Relaxed point defects in Hf4GaN2 (Cmcm)

Each is one defect in a periodic cell, named by the atoms that it adds and removes. Nearby atoms may have rearranged, and its site needn't be the most stable one. Unless it was free, the lattice is the bulk crystal's, which may come from another functional.

P in place of one N atom (Ga10Hf40N19P), relaxed in r2SCAN:
70
Lattice="-8.3343 -5.5204 0 16.6686 0 0 0 0 11.3671" pbc="T T T"
Hf 0.004 -0.023 0.002
N -1.665 -1.469 0.696
N 1.672 -1.469 0.696
N 4.99 -1.473 0.699
N 11.686 -1.473 0.699
P 8.338 -1.399 0.704
Hf 6.577 -2.992 1.243
Hf 10.099 -2.992 1.243
Hf -3.329 -2.887 1.221
Hf 0.004 -2.892 1.213
Hf 3.336 -2.886 1.221
Ga -1.686 -4.304 2.839
Ga 1.694 -4.304 2.839
Hf 1.671 -0.872 2.85
Hf 15.004 -0.872 2.85
Ga -4.963 -4.357 2.885
Ga 4.97 -4.357 2.885
Ga 8.338 -4.329 2.863
Hf 5.022 -0.879 2.854
Hf 11.654 -0.88 2.854
Hf 8.338 -0.805 3.05
Hf -3.337 -2.883 4.474
Hf 0.004 -2.912 4.463
Hf 3.345 -2.882 4.474
Hf 6.67 -2.917 4.483
Hf 10.005 -2.917 4.483
N -1.663 -1.475 4.983
N 1.67 -1.475 4.983
N 5.009 -1.468 4.996
N 11.667 -1.468 4.996
N 8.338 -1.493 5.073
Hf -1.675 -5.516 5.718
Hf 1.682 -5.516 5.718
Hf 0.003 -0.015 5.681
Hf 3.344 -0.002 5.682
Hf 13.332 -0.002 5.682
N 6.674 -4.066 6.394
N 10.001 -4.066 6.394
N -3.333 -4.043 6.378
N 0.004 -4.036 6.39
N 3.34 -4.043 6.377
Hf -1.666 -2.612 6.897
Hf 1.674 -2.612 6.897
Hf 5.017 -2.63 6.905
Hf 8.338 -2.646 6.929
Hf 11.659 -2.63 6.905
Hf -6.639 -4.695 8.51
Hf 6.647 -4.695 8.51
Hf -3.332 -4.633 8.506
Hf 0.004 -4.613 8.522
Hf 3.339 -4.633 8.506
Ga 0.004 -1.194 8.505
Ga 3.367 -1.199 8.508
Ga 6.678 -1.162 8.516
Ga 9.997 -1.162 8.516
Ga 13.308 -1.199 8.508
Hf 8.338 -2.731 10.046
Hf -1.667 -2.581 10.13
Hf 1.675 -2.581 10.13
Hf 5.014 -2.623 10.13
Hf 11.662 -2.622 10.13
N -3.363 -4.004 10.645
N 0.004 -3.973 10.633
N 3.37 -4.004 10.645
N 6.66 -4.065 10.661
N 10.016 -4.065 10.661
Hf -1.795 -5.432 11.294
Hf 1.803 -5.432 11.294
Hf 3.325 -0.01 11.361
Hf 13.351 -0.01 11.361
